Relaxed structures from a DFT study of the gas-phase protolysis Ni(CH2CHCH2)2 + HCOOH → Ni(CH2CHCH2)(HCOO) + CH3CHCH2

They can include metastable forms and fragments. Learned potentials proposed many of the starting structures.

A free molecule (4 C, 6 H, 1 Ni and 2 O atoms, singlet), relaxed in ωB97X-D3(BJ):
13
pbc="F F F"
Ni -0.204 -0.151 0.253
C 1.373 -0.483 -0.89
H 1.514 -1.461 -1.356
H 2.178 -0.153 -0.221
C 0.514 0.462 -1.483
H -0.082 0.179 -2.359
C 0.111 1.556 -0.692
H 0.823 2.035 -0.008
H -0.738 2.171 -1.003
O -1.626 0.128 1.589
C -1.394 -1.055 1.971
H -1.988 -1.503 2.793
O -0.482 -1.725 1.406
